Relaxed structures from a DFT study of interstitial Cu at the antiphase boundary on (110) in InP (F-43m)

They can include metastable forms and reference structures, such as a clean host or a free molecule. Learned potentials proposed many of the starting structures, and made any amorphous part.

A guest at one site (CuIn96P96, charge +1), relaxed in r2SCAN:
193
Lattice="0 11.8138 0 -12.5304 0 0 0 0 33.4291" pbc="T T T"
P -8.354 4.744 0.994
P -4.178 4.744 0.994
P 0 4.744 0.994
P -8.354 10.651 0.999
P -4.177 10.651 0.994
P -0.001 10.651 0.994
In -10.442 3.27 1.065
In -6.266 3.27 1.065
In -2.089 3.271 1.067
In -10.443 9.178 1.069
In -6.266 9.178 1.069
In -2.089 9.177 1.067
In -8.354 0.319 3.071
In -4.176 0.322 3.062
In -0.002 0.322 3.062
In -8.354 6.228 3.063
In -4.178 6.228 3.063
In 0 6.228 3.063
P -10.442 1.791 3.164
P -6.266 1.791 3.164
P -2.089 1.795 3.167
P -10.442 7.7 3.168
P -6.266 7.7 3.168
P -2.089 7.699 3.165
P -8.354 4.756 5.143
P -4.178 4.758 5.145
P 0 4.758 5.145
P -4.177 10.661 5.14
P -0.002 10.661 5.141
In -10.444 3.292 5.243
In -6.265 3.292 5.243
In -2.089 9.196 5.249
P -8.354 10.66 5.157
In -2.089 3.293 5.251
In -10.445 9.197 5.253
In -6.264 9.197 5.253
In -8.355 0.193 7.319
In -4.172 0.172 7.313
In -0.006 0.171 7.313
P -10.449 1.711 7.333
P -6.26 1.711 7.333
P -2.089 1.712 7.341
In -8.355 6.092 7.31
In -4.18 6.09 7.315
In 0 6.09 7.315
P -2.09 7.619 7.341
P -10.44 7.629 7.354
P -6.27 7.629 7.354
P -10.447 2.704 9.314
P -6.263 2.704 9.314
P -2.09 2.685 9.334
In -8.355 4.233 9.335
In -4.167 4.234 9.343
In -0.012 4.234 9.343
P -2.089 8.578 9.341
In -4.166 10.128 9.344
In -0.013 10.128 9.344
P -10.447 8.601 9.35
P -6.262 8.6 9.35
In -8.354 10.142 9.352
In -10.502 1.115 11.358
In -6.208 1.115 11.357
In -2.09 1.111 11.412
In -10.452 7.01 11.415
In -6.258 7.01 11.415
In -2.09 6.999 11.427
P -12.527 5.529 11.545
P -4.183 5.529 11.545
P -8.355 5.556 11.518
P -4.162 11.439 11.539
P -0.018 11.439 11.539
P -8.355 11.507 11.59
P -10.407 2.57 13.514
P -6.302 2.57 13.514
P -2.09 2.584 13.525
P -10.463 8.492 13.52
P -6.248 8.492 13.52
P -2.09 8.496 13.522
Cu -8.351 1.101 13.624
In -8.355 4.149 13.618
In -4.168 4.077 13.632
In -0.011 4.077 13.632
In -8.355 9.904 13.622
In -4.17 9.979 13.62
In -0.01 9.979 13.62
In -2.09 1.13 15.636
In -10.45 7.034 15.632
In -6.261 7.034 15.632
In -2.09 7.027 15.624
In -10.498 1.123 15.68
In -6.211 1.123 15.681
P -12.528 5.548 15.708
P -4.182 5.548 15.708
P -8.355 5.568 15.717
P -4.159 11.444 15.704
P -0.02 11.444 15.704
P -8.355 11.475 15.669
P -10.445 2.614 17.734
P -6.265 2.614 17.734
P -2.09 2.602 17.722
P -10.446 8.517 17.712
P -6.264 8.517 17.712
P -2.09 8.498 17.716
In -8.355 4.084 17.807
In -4.17 4.083 17.812
In -0.009 4.083 17.812
In -8.355 9.979 17.819
In -4.17 9.981 17.813
In -0.01 9.981 17.812
In -10.449 1.122 19.812
In -6.261 1.121 19.812
In -2.09 1.124 19.808
In -10.442 7.034 19.802
In -6.268 7.034 19.802
In -2.09 7.029 19.807
P -8.355 5.559 19.893
P -4.18 5.56 19.897
P 0.001 5.56 19.897
P -8.355 11.47 19.891
P -4.175 11.461 19.896
P -0.004 11.461 19.896
P -10.443 2.599 21.875
P -6.266 2.599 21.875
P -2.09 2.6 21.873
P -10.443 8.505 21.871
P -6.267 8.505 21.871
P -2.09 8.504 21.874
In -8.355 4.063 21.996
In -4.178 4.064 21.997
In -0.001 4.064 21.997
In -8.355 9.969 21.995
In -4.177 9.968 21.999
In -0.002 9.968 21.999
In -10.444 1.273 24.06
In -6.266 1.273 24.06
In -2.089 1.274 24.058
P -8.355 5.644 24.071
P -4.178 5.644 24.073
P -0.001 5.644 24.073
In -10.443 7.18 24.057
In -6.266 7.18 24.057
In -2.089 7.18 24.059
P -8.355 11.551 24.071
P -4.177 11.55 24.072
P -0.001 11.55 24.072
In -10.443 3.13 26.088
In -6.266 3.13 26.088
In -2.089 3.129 26.087
P -8.355 4.664 26.062
P -4.178 4.664 26.063
P -0.001 4.664 26.063
In -10.443 9.036 26.087
In -6.266 9.036 26.086
In -2.089 9.036 26.087
P -8.355 10.571 26.061
P -4.178 10.571 26.063
P -0.001 10.571 26.062
In -8.354 0.335 28.149
In -4.177 0.336 28.149
In -0.001 0.336 28.149
In -8.354 6.243 28.148
In -4.178 6.243 28.149
In -0.001 6.243 28.149
P -10.443 1.799 28.262
P -6.266 1.799 28.262
P -2.089 1.8 28.262
P -10.443 7.707 28.262
P -6.266 7.707 28.262
P -2.089 7.706 28.262
P -8.354 4.746 30.239
P -4.178 4.745 30.24
P 0 4.745 30.24
P -8.354 10.652 30.241
P -4.177 10.652 30.239
P -0.001 10.652 30.239
In -10.442 3.273 30.336
In -6.266 3.273 30.336
In -2.089 3.274 30.337
In -10.443 9.18 30.337
In -6.266 9.18 30.337
In -2.089 9.18 30.336
In -8.354 0.316 32.335
In -4.177 0.317 32.332
In -0.001 0.317 32.332
In -8.354 6.224 32.332
In -4.178 6.224 32.332
In 0 6.224 32.332
P -10.442 1.789 32.411
P -6.266 1.789 32.411
P -2.089 1.79 32.412
P -10.443 7.697 32.412
P -6.266 7.697 32.412
P -2.089 7.696 32.411

A guest at one site (CuIn96P96, charge +1), relaxed in r2SCAN:
193
Lattice="0 11.8138 0 -12.5304 0 0 0 0 33.4291" pbc="T T T"
P -8.356 4.745 0.993
P -4.177 4.745 0.994
P -0.001 4.746 0.993
P -8.355 10.652 0.993
P -4.178 10.652 0.993
P -0.002 10.652 0.999
In -10.444 3.272 1.064
In -6.267 3.273 1.066
In -2.089 3.271 1.066
In -10.443 9.179 1.068
In -6.266 9.178 1.066
In -2.09 9.179 1.068
In -8.354 0.323 3.061
In -4.179 0.323 3.062
In -0.002 0.32 3.071
In -8.355 6.23 3.062
In -4.178 6.228 3.063
In -0.003 6.23 3.062
P -10.444 1.792 3.16
P -6.267 1.795 3.165
P -2.09 1.793 3.165
P -10.445 7.701 3.167
P -6.266 7.7 3.164
P -2.09 7.701 3.167
P -8.355 4.757 5.142
P -4.177 4.758 5.145
P -0.003 4.757 5.142
P -8.356 10.661 5.139
P -4.18 10.663 5.14
In -10.443 3.295 5.236
In -6.266 3.292 5.25
In -2.091 3.291 5.247
In -6.266 9.198 5.248
P -0.003 10.662 5.157
In -10.443 9.198 5.252
In -2.094 9.199 5.252
In -8.353 0.174 7.309
In -4.185 0.171 7.314
In -0.006 0.195 7.319
P -10.441 1.714 7.326
P -6.268 1.711 7.34
P -2.099 1.713 7.342
In -8.352 6.091 7.31
In -4.176 6.088 7.316
In -0.005 6.091 7.309
P -10.446 7.623 7.349
P -6.264 7.621 7.34
P -2.088 7.63 7.351
P -10.448 2.723 9.297
P -6.269 2.685 9.332
P -2.101 2.696 9.329
In -8.34 4.239 9.341
In -4.191 4.233 9.345
In -0.024 4.24 9.34
P -10.43 8.588 9.349
P -6.266 8.584 9.338
P -2.092 8.6 9.349
In -12.516 10.126 9.337
In -8.343 10.128 9.337
In -4.185 10.131 9.347
In -10.364 1.126 11.312
In -6.258 1.111 11.41
In -2.127 1.126 11.401
In -10.444 6.996 11.415
In -6.281 7.01 11.426
In -2.11 7.003 11.409
P -8.365 5.524 11.548
P -4.194 5.539 11.54
P -0.013 5.55 11.531
P -8.335 11.44 11.532
P -4.184 11.446 11.538
P 0 11.495 11.572
P -10.477 2.58 13.508
P -6.265 2.58 13.525
P -2.097 2.598 13.522
P -10.428 8.479 13.52
P -6.283 8.506 13.522
P -2.14 8.48 13.519
Cu -11.986 0.751 13.612
In -8.329 4.069 13.634
In -4.192 4.084 13.624
In -0.025 4.11 13.618
In -0.025 9.852 13.62
In -8.365 9.988 13.62
In -4.204 9.993 13.621
In -6.251 1.131 15.639
In -2.121 1.137 15.642
In -10.443 7.02 15.631
In -6.274 7.034 15.624
In -2.105 7.026 15.635
In -10.349 1.139 15.74
P -8.36 5.544 15.707
P -4.19 5.552 15.705
P -0.009 5.561 15.706
P -8.321 11.443 15.714
P -4.181 11.453 15.706
P -0.003 11.474 15.669
P -6.265 2.602 17.725
P -2.095 2.608 17.723
P -10.428 8.507 17.71
P -6.259 8.5 17.719
P -2.085 8.519 17.709
P -10.446 2.636 17.762
In -8.338 4.091 17.818
In -4.184 4.085 17.807
In -0.021 4.093 17.805
In -12.514 9.967 17.817
In -8.337 9.977 17.821
In -4.179 9.986 17.809
In -10.437 1.12 19.824
In -6.263 1.124 19.809
In -2.094 1.124 19.804
In -10.442 7.033 19.805
In -6.259 7.032 19.81
In -2.087 7.04 19.802
P -8.351 5.564 19.903
P -4.171 5.56 19.895
P -0.001 5.562 19.895
P -8.35 11.462 19.899
P -4.178 11.462 19.896
P 0 11.468 19.884
P -10.441 2.602 21.881
P -6.263 2.601 21.874
P -2.087 2.597 21.872
P -10.443 8.507 21.871
P -6.263 8.507 21.876
P -2.088 8.508 21.872
In -8.351 4.064 22
In -4.173 4.064 21.996
In -0.001 4.065 21.996
In -8.352 9.968 22.001
In -4.177 9.971 22
In 0 9.971 21.993
In -10.441 1.274 24.064
In -6.265 1.276 24.059
In -2.088 1.275 24.058
P -8.353 5.646 24.074
P -4.175 5.644 24.072
P 0 5.645 24.072
In -10.442 7.182 24.057
In -6.264 7.181 24.06
In -2.088 7.182 24.057
P -8.353 11.552 24.074
P -4.176 11.553 24.074
P 0.001 11.553 24.07
In -10.442 3.132 26.09
In -6.265 3.132 26.088
In -2.088 3.131 26.087
P -8.354 4.666 26.064
P -4.176 4.666 26.062
P 0 4.666 26.062
In -10.442 9.038 26.087
In -6.264 9.037 26.088
In -2.089 9.038 26.086
P -8.353 10.572 26.064
P -4.177 10.573 26.063
P 0 10.572 26.06
In -8.353 0.337 28.149
In -4.177 0.338 28.149
In 0 0.336 28.149
In -8.354 6.245 28.15
In -4.177 6.244 28.149
In 0 6.245 28.149
P -10.442 1.801 28.263
P -6.265 1.802 28.262
P -2.088 1.801 28.262
P -10.442 7.709 28.262
P -6.265 7.708 28.263
P -2.089 7.709 28.262
P -8.355 4.747 30.239
P -4.177 4.747 30.239
P -0.001 4.747 30.239
P -8.354 10.654 30.239
P -4.177 10.654 30.239
P -0.001 10.654 30.24
In -10.443 3.275 30.336
In -6.266 3.276 30.336
In -2.088 3.275 30.336
In -10.443 9.182 30.337
In -6.265 9.182 30.336
In -2.089 9.182 30.336
In -8.354 0.318 32.331
In -4.178 0.319 32.331
In -0.001 0.318 32.335
In -8.355 6.226 32.332
In -4.177 6.225 32.332
In -0.001 6.226 32.331
P -10.443 1.79 32.41
P -6.266 1.792 32.411
P -2.089 1.791 32.411
P -10.443 7.699 32.412
P -6.266 7.698 32.411
P -2.089 7.699 32.412

A guest at one site (CuIn96P96, charge +1), relaxed in r2SCAN:
193
Lattice="0 11.8138 0 -12.5304 0 0 0 0 33.4291" pbc="T T T"
P -8.354 4.789 0.999
P -4.185 4.771 0.995
P -0.038 4.791 0.987
P -12.514 10.706 0.996
P -8.37 10.678 0.998
P -4.231 10.705 0.995
In -10.418 3.3 1.084
In -6.28 3.284 1.078
In -2.114 3.258 1.075
Cu -1.551 6.635 1.061
In -10.452 9.195 1.076
In -6.292 9.189 1.076
In -2.113 9.337 1.075
In -8.362 0.343 3.079
In -4.194 0.35 3.092
In 0.001 0.356 3.087
In -8.339 6.244 3.093
In -4.208 6.239 3.094
P -2.088 7.712 3.135
P -10.448 1.833 3.179
P -6.278 1.823 3.18
P -2.097 1.813 3.181
In -12.434 6.234 3.19
P -10.408 7.746 3.189
P -6.268 7.735 3.181
P -12.516 10.685 5.15
P -4.171 10.673 5.15
P -0.004 4.745 5.203
P -8.354 4.781 5.166
P -4.183 4.776 5.164
P -8.346 10.697 5.16
In -10.426 3.299 5.297
In -6.272 3.308 5.286
In -2.11 3.297 5.285
In -10.423 9.227 5.301
In -6.267 9.218 5.288
In -2.07 9.233 5.297
In -4.175 0.182 7.346
In 0.001 0.186 7.349
In -8.346 0.19 7.355
P -10.438 1.721 7.367
P -6.26 1.727 7.359
P -2.088 1.723 7.361
In -12.523 6.102 7.373
In -8.35 6.098 7.356
In -4.182 6.097 7.352
P -10.437 7.638 7.366
P -6.265 7.639 7.363
P -2.086 7.628 7.354
P -2.087 2.704 9.35
P -2.087 8.612 9.344
P -10.439 2.703 9.355
P -6.26 2.704 9.351
In -12.527 4.235 9.391
In -8.35 4.238 9.382
In -4.174 4.24 9.381
P -10.439 8.615 9.358
P -6.264 8.613 9.355
In -12.528 10.147 9.382
In -8.35 10.149 9.385
In -4.177 10.146 9.381
In -10.44 1.127 11.447
In -6.262 1.129 11.444
In -2.087 1.128 11.444
In -10.439 7.034 11.446
In -6.264 7.034 11.445
In -2.087 7.035 11.442
P -12.529 5.571 11.558
P -8.351 5.569 11.554
P -4.174 5.571 11.553
P -8.351 11.479 11.556
P -4.174 11.477 11.552
P 0.001 11.478 11.552
P -10.441 2.625 13.532
P -6.263 2.626 13.53
P -2.087 2.625 13.53
P -10.44 8.533 13.531
P -6.263 8.532 13.53
P -2.087 8.532 13.529
In -12.529 4.097 13.634
In -8.352 4.096 13.632
In -4.175 4.098 13.631
In -12.529 10.004 13.631
In -8.351 10.004 13.632
In -4.175 10.004 13.63
In -10.441 1.147 15.628
In -6.263 1.148 15.627
In -2.087 1.147 15.627
In -10.44 7.054 15.627
In -6.264 7.054 15.627
In -2.087 7.055 15.627
P -12.529 5.582 15.704
P -8.352 5.581 15.703
P -4.175 5.581 15.702
P -12.529 11.487 15.702
P -8.352 11.488 15.703
P -4.175 11.487 15.702
P -10.441 2.628 17.714
P -6.264 2.628 17.714
P -2.087 2.627 17.714
P -10.441 8.535 17.714
P -6.264 8.534 17.714
P -2.087 8.534 17.716
In -8.352 4.1 17.792
In -4.175 4.101 17.792
In 0.001 4.101 17.792
In -8.352 10.008 17.791
In -4.176 10.007 17.791
In 0.001 10.007 17.792
In -10.441 1.143 19.786
In -6.264 1.144 19.787
In -2.088 1.143 19.787
In -10.441 7.051 19.787
In -6.265 7.05 19.787
In -2.088 7.052 19.79
P -8.353 5.578 19.886
P -4.176 5.579 19.887
P 0.001 5.58 19.886
P -8.352 11.486 19.885
P -4.176 11.485 19.886
P 0.001 11.485 19.886
P -10.442 2.616 21.862
P -6.264 2.617 21.863
P -2.088 2.616 21.863
P -10.441 8.525 21.862
P -6.265 8.524 21.863
P -2.088 8.525 21.869
In -8.353 4.08 21.974
In -4.176 4.081 21.974
In 0 4.08 21.971
In -8.353 9.989 21.973
In -4.177 9.989 21.975
In 0.001 9.989 21.975
In -10.443 1.287 24.035
In -6.264 1.288 24.037
In -2.089 1.287 24.036
In -10.441 7.193 24.034
In -6.266 7.193 24.035
In -2.088 7.192 24.041
P -8.353 5.658 24.062
P -4.177 5.659 24.063
P 0.001 5.659 24.058
P -8.353 11.568 24.061
P -4.176 11.565 24.065
P -0.001 11.565 24.065
P 0 4.679 26.047
In -10.441 3.143 26.064
In -6.264 3.143 26.067
In -2.091 3.144 26.065
P -8.353 4.68 26.053
P -4.177 4.683 26.054
In -6.267 9.049 26.063
In -2.089 9.047 26.077
In -10.441 9.051 26.062
P -8.353 10.587 26.05
P -4.178 10.583 26.054
P -0.001 10.585 26.055
In -4.177 0.348 28.13
In -8.351 0.353 28.124
In -0.001 0.354 28.127
In -12.526 6.267 28.109
In -8.354 6.264 28.123
In -4.187 6.264 28.127
P -10.44 1.814 28.248
P -2.091 1.815 28.25
P -6.263 1.816 28.252
P -10.442 7.731 28.251
P -6.27 7.733 28.253
P -2.09 7.72 28.27
P -0.005 4.737 30.186
P -8.357 4.773 30.226
P -4.188 4.762 30.221
P -12.517 10.683 30.243
P -8.351 10.69 30.236
P -4.178 10.67 30.242
In -10.43 3.286 30.313
In -6.278 3.289 30.32
In -2.108 3.283 30.319
In -10.428 9.209 30.314
In -6.272 9.203 30.323
In -2.074 9.224 30.313
In -12.456 6.231 32.223
In -8.365 0.343 32.335
In -4.196 0.351 32.317
In 0 0.358 32.324
In -8.347 6.241 32.318
In -4.214 6.228 32.308
P -10.451 1.837 32.415
P -6.281 1.823 32.41
P -2.099 1.812 32.403
P -10.423 7.736 32.403
P -6.272 7.728 32.409
P -2.093 7.692 32.437

A guest at one site (CuIn96P96, charge +1), relaxed in r2SCAN:
193
Lattice="0 11.8138 0 -12.5304 0 0 0 0 33.4291" pbc="T T T"
P -8.356 4.761 1.005
P -4.175 4.761 1.005
P 0 4.754 1.022
P -8.353 10.665 1.008
P -4.178 10.665 1.008
P 0 10.667 1.001
In -10.44 3.284 1.088
In -6.265 3.293 1.096
In -2.09 3.284 1.088
In -10.442 9.193 1.092
In -6.265 9.19 1.086
In -2.088 9.193 1.092
In -8.352 0.334 3.087
In -4.178 0.334 3.087
In 0 0.334 3.082
In -8.355 6.244 3.085
In -4.176 6.243 3.085
In 0 6.243 3.095
P -10.441 1.805 3.175
P -6.265 1.808 3.178
P -2.089 1.805 3.175
P -10.443 7.716 3.18
P -6.265 7.714 3.175
P -2.088 7.716 3.18
P -8.354 4.766 5.152
P -4.177 4.766 5.152
P 0 4.764 5.159
P -8.353 10.673 5.155
P -4.178 10.673 5.155
P 0 10.674 5.152
In -10.442 3.302 5.271
In -6.266 3.303 5.273
In -2.089 3.302 5.271
In -10.442 9.211 5.275
In -6.266 9.208 5.272
In -2.089 9.211 5.275
In -8.353 0.187 7.334
In -4.178 0.187 7.334
In -0.001 0.187 7.332
In -8.355 6.093 7.332
In -4.177 6.093 7.332
In -0.001 6.094 7.337
P -10.442 1.721 7.35
P -6.266 1.722 7.352
P -2.089 1.721 7.35
P -10.443 7.628 7.352
P -6.266 7.627 7.351
P -2.089 7.628 7.352
P -10.442 2.701 9.34
P -6.266 2.701 9.342
P -2.089 2.701 9.34
P -10.442 8.608 9.342
P -6.266 8.607 9.341
P -2.089 8.608 9.342
In -8.354 4.236 9.36
In -4.177 4.236 9.36
In -0.001 4.235 9.362
In -8.354 10.142 9.361
In -4.178 10.142 9.361
In -0.001 10.142 9.359
In -10.443 1.118 11.417
In -6.266 1.119 11.42
In -2.089 1.118 11.417
In -10.443 7.027 11.421
In -6.266 7.028 11.421
In -2.09 7.027 11.421
P -8.354 5.564 11.539
P -4.178 5.564 11.539
P -0.001 5.564 11.54
P -8.354 11.469 11.54
P -4.178 11.469 11.54
P -0.001 11.469 11.538
P -10.443 2.616 13.51
P -6.266 2.615 13.515
P -2.089 2.616 13.51
P -10.443 8.523 13.517
P -6.266 8.522 13.518
P -2.089 8.523 13.517
In -8.354 4.086 13.607
In -4.178 4.086 13.607
In -0.001 4.087 13.607
In -8.354 9.995 13.61
In -4.178 9.995 13.61
In -0.001 9.995 13.608
In -10.443 1.139 15.597
In -6.266 1.136 15.603
In -2.09 1.139 15.597
In -10.441 7.042 15.602
In -6.266 7.038 15.602
In -2.091 7.042 15.602
P -8.355 5.568 15.686
P -4.177 5.568 15.686
P -0.001 5.572 15.686
P -8.356 11.479 15.688
P -4.177 11.479 15.688
P -0.001 11.48 15.687
P -10.44 2.621 17.691
P -6.266 2.613 17.7
P -2.092 2.621 17.691
P -10.443 8.52 17.698
P -6.266 8.517 17.696
P -2.09 8.52 17.698
In -8.348 4.094 17.771
In -4.184 4.094 17.771
In -0.001 4.09 17.763
In -8.351 9.988 17.763
In -4.181 9.989 17.763
In -0.001 9.992 17.763
In -10.43 1.102 19.729
In -2.101 1.102 19.729
In -6.266 1.128 19.764
In -10.421 7.049 19.772
In -2.111 7.049 19.772
In -6.266 7.079 19.794
P -8.339 5.577 19.873
P -4.193 5.577 19.873
P -0.001 5.595 19.86
P -8.346 11.458 19.867
P -4.186 11.458 19.867
P -0.001 11.462 19.868
P -10.412 2.587 21.798
P -6.266 2.597 21.847
P -2.119 2.587 21.798
In 0 4.012 21.844
In -8.338 4.078 21.95
In -4.193 4.078 21.949
P -10.428 8.499 21.865
P -2.104 8.499 21.865
P -6.266 8.56 21.885
In -0.001 9.932 21.931
In -8.372 10.019 21.991
In -4.159 10.019 21.991
In -10.532 1.311 24.002
In -6.266 1.309 24.041
In -1.999 1.311 24.002
In -10.427 7.171 24.043
In -6.265 7.196 24.039
In -2.104 7.171 24.043
P -0.001 11.485 24.033
P -8.347 5.638 24.051
P -4.184 5.638 24.051
P -0.001 5.62 24.124
P -8.394 11.624 24.095
P -4.138 11.624 24.095
Cu 0 3.248 24.501
P -8.345 4.68 26.05
P -4.187 4.68 26.05
In -6.266 3.126 26.091
In -10.445 9.032 26.078
In -2.086 9.032 26.078
In -6.265 9.058 26.063
P -8.366 10.592 26.058
P -4.165 10.592 26.058
P 0 10.567 26.051
In -10.443 3.199 26.179
In -2.088 3.199 26.179
P -0.001 4.823 26.228
In 0 0.328 28.143
In -8.337 0.326 28.163
In -4.194 0.326 28.163
In -8.349 6.257 28.161
In -4.182 6.257 28.161
P -6.265 7.733 28.248
P -10.435 1.785 28.271
P -6.265 1.813 28.27
P -2.096 1.785 28.271
In 0 6.383 28.331
P -10.408 7.764 28.289
P -2.122 7.763 28.289
P -8.35 4.762 30.243
P -4.181 4.762 30.243
P 0 10.673 30.247
In -10.43 3.286 30.348
In -2.1 3.286 30.348
P 0 4.749 30.284
P -8.339 10.677 30.265
P -4.192 10.677 30.265
In -6.265 3.283 30.353
In -10.427 9.221 30.376
In -6.265 9.184 30.35
In -2.103 9.221 30.376
In 0 0.336 32.349
In -8.346 0.339 32.363
In -4.184 0.339 32.363
P -10.44 1.807 32.418
P -6.265 1.817 32.43
P -2.09 1.807 32.418
In -8.355 6.238 32.351
In -4.175 6.238 32.351
In 0 6.237 32.381
P -10.443 7.713 32.425
P -6.265 7.707 32.42
P -2.088 7.713 32.425

A guest at one site (CuIn96P96, charge +1), relaxed in r2SCAN:
193
Lattice="0 11.8138 0 -12.5304 0 0 0 0 33.4291" pbc="T T T"
P -8.355 4.757 1.004
P -4.177 4.755 1.013
P 0 4.757 1.004
P -8.353 10.659 1.02
P -4.177 10.662 1.007
P -0.002 10.659 1.02
In -10.443 3.285 1.101
In -6.266 3.285 1.096
In -2.089 3.285 1.096
In -10.443 9.188 1.09
In -6.265 9.188 1.097
In -2.09 9.188 1.097
In -8.354 0.335 3.096
In -4.177 0.334 3.087
In -0.001 0.335 3.096
In -8.354 6.24 3.087
In -4.177 6.239 3.092
In -0.001 6.24 3.087
P -10.443 1.806 3.185
P -6.266 1.806 3.182
P -2.089 1.806 3.182
P -10.443 7.712 3.178
P -6.266 7.711 3.183
P -2.089 7.711 3.183
P -8.354 4.767 5.156
P -4.177 4.766 5.16
P -0.001 4.767 5.156
P -8.354 10.673 5.161
P -4.177 10.674 5.156
P 0 10.673 5.161
In -10.443 3.305 5.28
In -6.266 3.304 5.278
In -2.089 3.304 5.278
In -10.443 9.209 5.276
In -6.265 9.21 5.278
In -2.089 9.21 5.278
In -8.354 0.189 7.34
In -4.177 0.188 7.337
In 0 0.189 7.34
In -8.354 6.095 7.337
In -4.177 6.096 7.34
In -0.001 6.095 7.337
P -10.442 1.724 7.356
P -6.266 1.724 7.355
P -2.089 1.724 7.355
P -10.442 7.63 7.354
P -6.265 7.631 7.356
P -2.089 7.631 7.356
P -10.442 2.706 9.345
P -6.265 2.705 9.344
P -2.089 2.705 9.344
P -10.442 8.611 9.343
P -6.266 8.612 9.345
P -2.089 8.612 9.345
In -8.354 4.24 9.365
In -4.177 4.24 9.367
In -0.001 4.24 9.365
In -8.354 10.146 9.367
In -4.177 10.147 9.366
In 0 10.146 9.367
In -10.442 1.127 11.427
In -6.265 1.127 11.426
In -2.089 1.127 11.426
In -10.442 7.033 11.424
In -6.265 7.033 11.426
In -2.089 7.033 11.426
P -8.354 5.57 11.541
P -4.177 5.57 11.542
P -0.001 5.57 11.541
P -8.354 11.477 11.542
P -4.177 11.477 11.543
P 0 11.477 11.542
P -10.442 2.626 13.519
P -6.265 2.626 13.518
P -2.089 2.626 13.518
P -10.442 8.532 13.516
P -6.266 8.532 13.518
P -2.089 8.532 13.518
In -8.354 4.097 13.613
In -4.177 4.098 13.614
In -0.001 4.097 13.613
In -8.354 10.003 13.612
In -4.177 10.003 13.614
In 0 10.003 13.612
In -10.442 1.148 15.608
In -6.265 1.147 15.607
In -2.089 1.147 15.607
In -10.442 7.055 15.605
In -6.266 7.055 15.608
In -2.089 7.055 15.608
P -8.354 5.582 15.689
P -4.177 5.583 15.69
P 0 5.582 15.689
P -8.354 11.49 15.686
P -4.177 11.488 15.69
P 0 11.49 15.686
P -10.442 2.629 17.702
P -6.265 2.627 17.7
P -2.089 2.627 17.7
P -10.442 8.539 17.696
P -6.266 8.538 17.7
P -2.088 8.538 17.7
In -8.352 4.1 17.769
In -4.177 4.099 17.77
In -0.002 4.1 17.769
In -8.353 10.013 17.768
In -4.177 10.01 17.773
In -0.001 10.013 17.768
In -10.442 1.147 19.77
In -6.259 1.151 19.771
In -2.096 1.151 19.771
In -10.442 7.046 19.754
In -6.262 7.05 19.762
In -2.092 7.05 19.762
P -8.351 5.581 19.867
P -4.177 5.579 19.867
P -0.003 5.581 19.867
P -8.351 11.494 19.868
P -4.177 11.485 19.878
P -0.003 11.494 19.868
P -10.442 2.644 21.842
P -10.442 8.526 21.83
P -6.261 8.518 21.846
P -2.093 8.518 21.846
P -6.252 2.625 21.854
P -2.102 2.625 21.854
In -8.338 4.085 21.948
In -0.016 4.086 21.948
In -8.346 9.98 21.933
In -0.009 9.98 21.933
In -4.177 4.113 21.969
In -4.177 9.99 21.963
In -10.442 1.283 23.977
In -6.254 1.291 24.023
In -2.1 1.291 24.023
In -10.442 7.156 23.963
In -6.288 7.217 24.029
In -2.066 7.218 24.029
P -8.344 11.57 24.009
P -0.01 11.569 24.009
P -8.349 5.644 24.055
P -0.005 5.644 24.055
P -4.177 5.699 24.073
P -4.177 11.557 24.063
In -6.257 3.147 26.048
In -2.097 3.147 26.048
P -12.525 4.666 26.047
P -8.359 4.666 26.047
In -10.443 8.946 26.036
P -12.473 10.649 26.036
P -8.413 10.649 26.036
In -10.443 3.12 26.071
P -4.177 4.698 26.052
In -6.282 9.054 26.095
In -2.073 9.054 26.095
P -4.177 10.592 26.063
Cu -10.444 11.73 26.718
In -12.527 6.237 28.147
In -8.359 6.237 28.147
In -4.177 6.261 28.146
In -4.177 0.336 28.156
In -8.242 0.385 28.27
In -0.113 0.385 28.271
P -10.442 1.799 28.273
P -6.217 1.869 28.263
P -2.137 1.869 28.263
P -10.443 7.714 28.261
P -6.277 7.72 28.265
P -2.077 7.72 28.266
P -12.528 4.753 30.244
P -8.357 4.753 30.244
P -4.178 10.665 30.247
P -4.178 4.786 30.252
In -10.443 9.19 30.337
P -8.341 10.651 30.282
P -0.014 10.651 30.282
In -10.443 3.287 30.399
In -6.254 3.305 30.372
In -2.101 3.305 30.372
In -6.252 9.173 30.359
In -2.103 9.174 30.359
In -8.344 0.327 32.378
In -4.178 0.325 32.354
In -0.011 0.328 32.379
P -10.443 1.787 32.441
P -6.261 1.806 32.426
P -2.094 1.806 32.426
In -12.527 6.235 32.35
In -8.359 6.235 32.35
In -4.178 6.239 32.367
P -10.443 7.717 32.414
P -6.268 7.706 32.432
P -2.087 7.706 32.432
